Relaxed structures: amorphous Si59Sr33Ca8 oxide

A learned potential made each cell by melting and quenching, and DFT then relaxed it at 0 K.

A cell of the glass, with its volume free (Ca3O62Si23Sr13), relaxed in r2SCAN+rVV10:
101
Lattice="11.3409 0 0 0 11.3409 0 0 0 11.3409" pbc="T T T"
O 8.971 6.446 0.082
Sr 6.131 8.885 0.421
O 6.727 11.218 0.388
Si 5.648 1.037 0.479
Sr 8.992 3.996 0.513
O 5.356 4.537 0.501
O 8.577 8.943 0.848
O 3.854 7.991 0.954
Si 1.1 5.471 1.117
O 11.103 4.564 1.232
Si 8.613 7.394 1.31
O 0.751 7.119 1.554
O 2.286 9.958 1.568
O 0.213 0.409 1.654
O 7.118 7.082 1.996
Sr 8.874 11.169 1.959
O 5.319 1.305 2.074
Si 3.509 8.963 2.166
O 2.085 4.884 2.27
O 4.824 10.021 2.27
Si 1.034 10.554 2.384
Sr 4.12 3.609 2.47
O 9.651 7.209 2.581
O 11.208 9.428 2.581
O 7.698 4.654 2.732
Si 11.177 7.757 2.712
O 8.847 2.341 2.783
O 2.409 1.897 2.952
Sr 0.23 3.111 3.084
Si 5.31 11.338 3.062
O 5.149 5.609 3.25
Si 6.705 5.976 3.152
O 3.188 8.452 3.621
O 6.838 11.203 3.597
Si 7.976 3.328 3.716
O 1.549 10.982 3.898
Si 2.609 0.902 4.144
O 4.195 0.299 4.249
O 0.258 7.496 4.211
Sr 2.398 6.212 4.285
O 8.772 9.477 4.266
O 6.583 2.967 4.458
O 7.145 6.323 4.662
O 3.424 3.914 4.894
O 0.414 4.669 4.913
Si 7.547 10.265 4.892
O 9.011 3.811 4.978
Sr 9.432 6.606 5.122
Ca 11.061 9.623 5.107
Ca 5.459 4.951 5.488
O 2.404 1.524 5.638
O 6.197 9.892 5.638
O 8.195 0.149 5.832
Sr 3.956 9.048 5.841
O 10.886 0.404 5.934
Sr 6.013 1.22 6.014
Si 2.866 3.052 6.106
O 3.921 6.601 6.217
Si 0.538 4.763 6.496
Si 9.081 3.641 6.598
O 1.492 8.955 6.578
Si 9.521 0.561 6.733
O 10.343 8.132 6.697
O 0.922 6.272 6.949
O 4.224 2.817 7.028
O 1.688 3.707 7.012
O 9.017 2.119 7.115
O 10.397 4.412 7.149
O 7.783 4.43 7.204
Si 0.496 7.837 7.275
Si 4.37 6.696 7.762
O 5.386 8.044 7.757
O 5.513 5.428 7.861
O 9.617 11.113 8.128
Sr 0.746 10.736 8.256
O 5.816 1.334 8.424
Si 7.054 5.302 8.378
O 7.698 6.8 8.417
Si 4.479 2.205 8.537
O 0.418 8.203 8.84
O 3.108 1.409 8.873
O 3.322 6.792 8.924
Si 6.531 7.95 8.927
O 7.265 9.307 9.34
Sr 7.864 0.43 9.566
O 4.635 3.434 9.592
O 7.129 4.386 9.747
Sr 9.559 8.402 9.777
O 2.753 10.342 9.788
Si 2.86 0.51 10.237
O 5.865 7.184 10.168
Si 5.869 3.726 10.604
Sr 1.834 8.273 10.683
O 11.17 10.292 10.721
O 1.397 1.081 10.763
Ca 4.001 6.09 10.952
O 1.808 5.735 11.065
O 4.164 0.874 11.185
O 9.919 1.296 11.18
O 6.48 2.299 11.153
Si 11.289 0.449 11.295

A cell of the glass, with its volume free (Ca3O62Si23Sr13), relaxed in r2SCAN+rVV10:
101
Lattice="11.4708 0 0 0 11.4708 0 0 0 11.4708" pbc="T T T"
O 5.717 4.834 0.221
Si 1.296 1.668 0.316
O 1.24 3.245 0.279
Si 9.362 8.601 0.275
O 9.155 10.28 0.424
O 2.833 8.255 0.599
Si 7.499 10.068 0.606
O 7.758 8.425 0.747
Sr 3.681 3.674 0.796
Si 2.633 6.648 0.84
O 0.064 0.857 1.02
O 5.176 0.941 1.029
Si 3.795 0 1.141
O 2.698 1.232 1.068
O 9.482 3.328 1.108
Ca 6.098 6.8 1.147
O 10.319 7.771 1.171
O 1.14 6.326 1.324
O 7.638 1.547 1.522
O 6.885 10.593 2.04
Si 6.38 0.712 2.132
O 3.756 6.405 2.092
Sr 0.84 8.851 2.112
O 7.806 5.762 2.172
Si 8.822 2.386 2.255
Sr 10.427 5.727 2.411
O 3.775 10.737 2.545
Si 11.194 0.499 2.623
O 10.735 10.458 2.862
O 9.901 1.467 2.993
O 2.895 3.645 2.997
O 8.189 3.345 3.368
Si 7.585 4.902 3.487
O 0.948 0.902 3.557
O 5.974 1.038 3.628
Si 3.738 6.821 3.721
Sr 3.251 1.375 3.928
O 11.169 7.536 4.012
O 2.304 7.625 4.024
O 5.042 7.646 4.112
O 6.2 4.643 4.204
O 1.043 5.276 4.273
Si 2.43 4.299 4.381
O 8.759 5.581 4.519
Sr 5.541 10.065 4.523
O 3.55 5.522 4.719
Si 0.976 6.864 4.691
Sr 9.771 9.414 4.756
Sr 6.847 2.386 5.528
O 2.234 3.157 5.474
Sr 0.158 1.755 5.677
O 9.907 3.369 5.676
O 4.204 0.087 5.822
O 7.697 10.349 5.843
Si 9.149 4.762 5.896
Sr 5.756 5.93 6.161
O 0.932 7.073 6.321
O 10.119 11.292 6.27
O 7.784 4.434 6.701
O 10.156 5.682 6.816
Si 8.633 11.166 6.902
Si 4.148 0.647 7.312
O 4.674 2.259 7.257
O 8.034 1.123 7.415
Si 11.203 6.75 7.438
O 10.287 8.137 7.586
O 4.206 4.859 7.682
O 2.578 0.714 7.843
O 5.28 7.571 7.996
O 0.321 2.08 8.126
Sr 9.61 3.05 8.134
Si 4.193 3.425 8.317
O 8.836 10.213 8.333
O 5.109 11.434 8.388
Sr 2.935 6.73 8.541
O 7.798 7.71 8.485
Si 9.105 8.619 8.615
Si 1.734 1.761 8.769
O 0.492 6.3 8.752
O 2.752 3.033 9.018
Si 6.372 7.123 9.104
O 6.649 5.513 9.213
O 2.819 8.917 9.469
Ca 5 9.582 9.534
Sr 6.874 1.121 9.616
O 5.273 3.276 9.591
O 9.674 8.489 10.14
Sr 10.734 11.191 10.143
O 1.415 1.075 10.245
O 10.083 4.313 10.236
O 9.396 1.715 10.335
Si 6.31 4.369 10.307
O 7.628 3.435 10.525
O 5.896 7.686 10.517
Ca 0.615 5.126 10.686
O 6.675 10.569 10.838
Si 2.418 9.401 10.926
Si 9.219 3.193 10.961
O 2.938 5.781 10.99
O 0.942 9.854 11.291
O 3.599 10.559 11.281

A cell of the glass, with its volume free (Ca3O62Si23Sr13), relaxed in r2SCAN+rVV10:
101
Lattice="11.2721 0 0 0 11.2721 0 0 0 11.2721" pbc="T T T"
O 4.514 0.051 0.139
Si 9.044 6.488 0.205
O 0.893 1.1 0.272
O 9.474 1.135 0.511
O 7.09 0.44 0.615
Si 0.147 4.568 0.7
O 10.421 5.815 0.694
Si 10.939 1.617 1.101
Sr 7.828 3.118 1.124
O 10.599 3.247 1.122
O 2.847 7.126 1.102
Si 5.696 10.887 1.14
O 6.077 9.352 1.276
O 8.331 7.228 1.465
Ca 2.346 11.045 1.52
O 1.332 4.881 1.762
O 5.735 2.8 2.077
O 11.014 9.77 2.13
O 3.3 1.865 2.201
Si 1.962 6.334 2.268
Sr 8.611 9.639 2.363
O 5.327 0.172 2.645
O 0.694 7.263 2.617
O 11.08 1.336 2.685
Si 4.792 1.728 2.843
O 8.204 4.92 2.795
Sr 4.585 8.025 2.906
Si 8.071 6.515 2.965
Si 0.733 8.892 3.015
O 2.287 9.306 2.969
O 2.926 5.935 3.465
O 6.757 7.067 3.664
O 9.389 7.079 3.786
Sr 2.701 3.419 4.127
Si 0.184 1.301 4.257
O 7.815 10.926 4.329
O 4.841 2.035 4.431
Sr 6.569 3.837 4.378
O 1.597 0.515 4.451
O 8.471 2.313 4.538
Sr 9.973 4.432 4.485
O 0.044 8.794 4.563
O 0.383 2.769 4.884
O 10.273 0.441 4.974
Si 8.653 0.813 5.033
Si 10.347 7.54 5.04
O 4.205 7.842 5.22
O 11.269 6.295 5.501
Ca 2.274 6.601 5.672
O 3.447 10.37 5.677
Sr 5.728 0.071 5.849
Si 2.234 0.144 5.935
O 5.325 5.003 5.884
O 8.167 4.951 5.987
O 2.791 4.477 6.251
Sr 6.566 7.099 6.325
O 9.468 8.086 6.268
Si 3.781 8.869 6.4
O 2.912 1.564 6.463
O 8.352 0.527 6.699
Ca 10.336 10.16 6.691
Si 4.232 4.617 6.959
O 1.125 10.97 6.97
O 5.196 9.162 7.147
O 2.484 8.317 7.158
Sr 0.757 3.153 7.525
Si 8.487 4.416 7.47
O 8.104 2.839 7.739
O 4.478 3.258 7.838
Si 3.734 1.782 7.917
O 10.018 4.643 7.861
O 4.39 5.937 8.008
O 4.843 0.648 8.09
Si 8.808 1.423 8.053
Sr 10.865 6.933 8.064
O 10.387 1.34 8.22
O 1.436 5.39 8.234
O 7.421 5.223 8.461
O 10.302 9.405 8.826
O 7.566 8.981 8.892
O 2.595 1.861 9.063
O 8.108 0.79 9.428
Sr 5.358 9.862 9.395
Sr 0.953 11.09 9.422
Si 4.353 6.225 9.588
Si 8.958 9 9.629
Si 1.728 5.417 9.764
Si 6.891 4.908 9.965
O 3.817 7.711 10.01
O 3.29 5.128 10.23
O 5.794 6.085 10.273
O 1.322 6.924 10.317
O 9.332 7.496 10.263
O 6.371 3.486 10.427
O 0.825 4.295 10.533
Si 8.39 0.263 10.924
Sr 4.132 2.557 11.04
O 8.148 5.228 10.993
Si 2.461 7.934 10.966
O 2.108 9.464 11.025
O 8.876 9.997 10.983

A cell of the glass, with its volume free (Ca3O62Si23Sr13), relaxed in r2SCAN+rVV10:
101
Lattice="11.3963 0 0 0 11.3963 0 0 0 11.3963" pbc="T T T"
O 4.167 6.417 0.316
O 4.022 2.639 0.468
O 2.092 4.824 0.747
Sr 10.762 9.389 0.849
Si 9.532 6.146 1.141
O 10.872 6.967 1.115
O 8.469 10.219 1.108
O 1.778 10.467 1.319
Sr 2.199 1.508 1.377
O 6.12 8.916 1.373
O 8.07 2.746 1.484
Si 3.271 5.691 1.555
Sr 6.149 6.393 1.749
O 9.923 4.678 1.766
Sr 5.837 1.833 2.003
Si 7.207 9.894 2.07
O 8.455 6.791 2.233
O 4.297 4.764 2.347
O 2.593 6.872 2.39
Si 8.988 3.54 2.49
Sr 3.809 9.093 2.628
O 6.668 11.187 2.859
Sr 0.553 5.983 3.119
O 3.818 1.273 3.261
O 0.671 1.166 3.392
O 10.027 2.646 3.382
O 7.906 9.074 3.43
O 1.224 3.679 3.511
O 11.28 10.104 3.521
O 8.087 4.379 3.599
Si 8.621 7.664 3.571
O 10.238 7.737 3.701
O 5.259 7.444 3.776
Si 0.153 2.613 4.016
Ca 3.576 3.471 4.075
O 2.438 10.775 4.244
Si 0.889 11.186 4.227
Sr 8.457 0.012 4.521
Si 10.863 8.936 4.634
Si 3.586 0.558 4.736
O 5.812 2.784 4.829
O 8.043 6.758 4.79
Si 8.39 5.156 4.992
O 0.923 8.329 4.983
O 4.875 5.215 5.207
Si 4.854 6.886 5.212
O 9.982 5.082 5.317
O 3.255 7.306 5.499
O 9.709 9.491 5.532
O 4.612 11.03 5.545
O 0.022 2.494 5.62
O 3.033 1.782 5.67
O 0.369 11.354 5.743
Si 5.827 4.007 5.855
O 1.025 5.957 5.969
O 7.361 4.64 6.125
Si 1.75 7.455 6.102
O 5.657 7.415 6.512
Si 10.872 5.742 6.575
O 7.474 10.98 6.617
Si 11.241 1.224 6.682
O 9.627 0.992 6.813
Sr 8.01 8.392 6.869
O 10.271 7.141 7.005
Sr 5.665 1.146 7.163
O 5.189 3.67 7.287
Sr 4.095 9.171 7.41
O 1.76 8.215 7.488
O 11.033 4.535 7.649
Si 8.582 0.066 7.732
Sr 2.379 2.954 7.701
O 0.684 1.422 7.986
O 9.24 10.143 8.377
Sr 5.859 5.68 8.619
Ca 11.159 8.827 8.626
O 7.794 0.926 8.853
O 7.8 7.024 8.912
O 5.067 10.762 8.929
Si 10.666 4.525 9.257
O 4.501 7.565 9.305
O 4.331 1.856 9.381
O 10.357 6.101 9.561
O 9.562 3.535 9.744
O 3.34 4.23 9.818
O 0.771 4.223 9.911
Si 9.005 6.943 9.961
Si 4.669 0.367 10.126
O 2.139 6.567 10.143
O 5.948 3.827 10.34
O 0.946 9.801 10.287
Sr 7.416 10.015 10.295
Si 4.496 3.16 10.441
O 9.512 8.4 10.381
Ca 7.829 2.484 10.485
Si 2.04 4.989 10.518
Si 3.52 7.402 10.527
O 3.192 11.37 10.773
O 5.878 0.558 11.174
Si 2.214 10.103 11.198
O 8.478 6.073 11.297
O 3.206 8.788 11.313

A cell of the glass, with its volume free (Ca3O61Si23Sr12), relaxed in r2SCAN+rVV10:
99
Lattice="11.2303 0 0 0 11.2303 0 0 0 11.2303" pbc="T T T"
Sr 10.445 1.575 0.031
O 10.846 8.612 0.108
O 4.191 0.14 0.171
O 1.025 5.173 0.472
O 6.773 2.987 0.574
O 6.895 6.989 0.62
O 10.036 3.813 1.065
O 6.62 10.496 1.12
Sr 4.422 2.947 1.388
O 1.883 8.994 1.485
Si 0.294 9.177 1.507
Si 11.184 4.735 1.679
O 5 5.294 1.71
O 10.997 10.749 1.658
Si 6.054 6.491 1.902
Sr 2.817 6.544 2.015
O 10.532 6.004 2.428
Si 6.725 0.164 2.508
O 5.186 7.789 2.495
Sr 8.12 3.685 2.59
O 8.124 1.112 2.719
O 2.628 2.027 2.7
O 10.756 8.48 2.716
O 5.428 1.013 2.792
O 0.97 4.097 2.796
Sr 3.277 10.95 2.772
O 11.211 1.711 2.963
Si 11.158 0.092 3.218
O 7.113 6.029 3.152
Si 1.319 2.609 3.362
Si 10.806 7.119 3.635
O 7.238 10.416 3.749
O 1.204 10.714 3.901
O 1.16 6.895 4.059
Si 4.782 8.128 4.081
Si 8.403 0.305 4.22
O 9.902 10.967 4.177
O 3.494 7.155 4.275
O 4.536 9.667 4.274
Si 6.648 6.13 4.734
O 8.912 3.649 4.818
O 5.439 5.044 4.833
O 9.748 7.235 4.772
O 1.467 2.678 4.997
O 6.05 7.605 4.993
O 4.072 3.036 5.525
Si 2.145 6.895 5.476
O 7.949 0.932 5.577
Sr 5.561 0.059 5.695
O 3.136 0.599 5.726
Si 2.753 2.132 5.927
Si 4.34 4.587 5.93
O 2.939 5.413 5.917
O 7.701 5.761 5.898
Si 8.487 4.294 6.186
O 2.765 8.349 6.204
Sr 1.212 10.354 6.257
O 0.897 6.731 6.565
O 7.339 3.392 7.034
Sr 0.795 4.388 7.136
Sr 9.546 7.246 7.069
O 9.61 4.689 7.293
O 2.31 2.51 7.418
O 5.012 4.682 7.422
O 5.19 8.981 7.385
Si 3.594 8.676 7.542
O 10.711 0.194 7.667
Ca 8.559 1.07 7.782
O 6.854 10.861 7.804
Si 6.348 4.081 8.155
O 2.92 9.949 8.248
O 3.633 7.276 8.427
Si 6.379 9.491 8.42
O 10.934 9.055 8.732
O 7.403 8.308 8.784
O 7.11 5.193 9.018
Si 10.816 10.698 9.106
O 5.862 2.913 9.206
Sr 2.84 1.287 9.293
O 2.259 5.11 9.346
Si 2.764 6.61 9.636
O 10.041 6.764 9.637
O 0.189 3.541 9.7
Ca 9.319 4.621 9.658
O 8.48 2.497 9.75
Ca 5.868 6.791 9.862
O 1.448 7.537 9.855
Si 11.112 7.892 9.874
O 5.635 9.655 9.99
O 9.453 10.905 9.962
O 0.88 11.167 10
O 6.587 0.802 10.317
Si 6.982 2.389 10.344
Si 1.481 4.123 10.455
Sr 2.861 9.476 10.606
O 3.699 6.892 10.899
O 2.514 3.024 10.975
Si 5.69 10.944 11.036
Sr 8.332 8.88 11.064

A cell of the glass, with its volume free (Ca3O62Si23Sr13), relaxed in r2SCAN+rVV10:
101
Lattice="11.3854 0 0 0 11.3854 0 0 0 11.3854" pbc="T T T"
Sr 2.045 0.852 0.031
Si 10.129 5.184 0.068
O 1.482 3.146 0.441
Sr 3.778 4.182 0.365
O 2.302 6.356 0.442
Sr 3.376 8.698 0.496
O 11.049 0.057 0.637
Ca 7.814 10.852 0.58
O 9.346 6.463 0.689
Si 7.856 7.164 0.81
O 6.289 1.009 0.889
Si 4.765 0.499 1.038
O 7.917 8.705 1.2
O 6.118 4.054 1.338
O 10.561 4.244 1.319
O 3.873 1.797 1.414
Si 0.603 3.443 1.706
O 1.569 9.146 2.036
O 7.092 6.487 2.115
Si 10.82 0.505 2.187
O 4.546 10.773 2.292
O 11.376 2.026 2.371
O 9.231 0.5 2.458
Si 6.571 4.991 2.568
O 4.027 7.461 2.7
Sr 1.476 6.791 2.768
O 1.212 4.26 2.941
Sr 6.261 2.159 3.221
O 6.945 11.178 3.241
O 0.141 10.976 3.303
O 7.68 4.208 3.419
O 5.206 5.197 3.51
Sr 7.002 8.706 3.531
Si 1.313 9.795 3.461
Si 8.396 0.016 3.869
Si 4.147 10.862 3.856
Sr 9.795 3.364 3.955
Si 4.289 6.512 3.957
O 2.566 10.693 4.042
O 8.898 9.983 4.407
O 4.538 0.931 4.511
O 2.903 6.02 4.634
O 0.879 8.714 4.578
O 4.968 9.734 4.682
O 8.517 1.341 4.814
Sr 2.559 3.607 4.945
O 5.206 7.271 5.132
O 0.236 3.04 5.652
O 5.787 2.717 5.947
Si 4.948 8.688 5.939
O 10.073 5.102 5.953
Sr 10.572 9.946 6.038
Si 4.931 1.356 6.087
O 8.187 7.043 6.322
O 3.409 1.676 6.634
O 6.381 8.888 6.734
Si 11.064 3.994 6.772
Si 9.613 6.419 6.832
Sr 1.832 7.479 6.751
O 3.76 8.843 6.944
O 5.703 0.288 6.97
Ca 7.722 1.48 6.987
O 10.699 7.56 6.968
O 3.32 4.659 7.217
O 0.78 4.956 7.51
Si 7.308 7.8 7.488
O 8.9 11.087 7.672
Ca 5.439 4.245 7.839
O 10.114 3.34 7.936
O 0.717 9.836 7.855
Si 2.136 4.317 8.218
Si 3.129 1.765 8.253
O 1.812 2.722 8.344
O 9.259 5.78 8.318
O 6.426 6.692 8.275
O 7.604 3.514 8.466
O 8.31 8.63 8.488
O 2.619 0.279 8.734
Si 9.009 4.222 8.778
Sr 4.818 10.182 8.909
Si 8.367 10.261 8.925
Si 1.264 10.725 9.045
O 4.373 2.348 9.073
O 1.639 7.247 9.264
Sr 10.861 8.156 9.439
O 0.16 0.547 9.526
O 2.302 4.796 9.748
O 7.058 10.692 9.711
Si 5.821 6.654 9.868
O 5.276 5.142 9.974
O 4.903 7.932 10.1
O 9.601 10.227 10.114
O 9.216 4.296 10.414
Si 1.622 6.138 10.395
O 1.593 9.919 10.377
Si 10.292 0.317 10.538
O 11.368 5.831 10.642
O 9.081 1.307 10.764
Sr 6.982 2.777 10.791
O 7.173 6.761 10.804
O 4.207 11.034 11.18
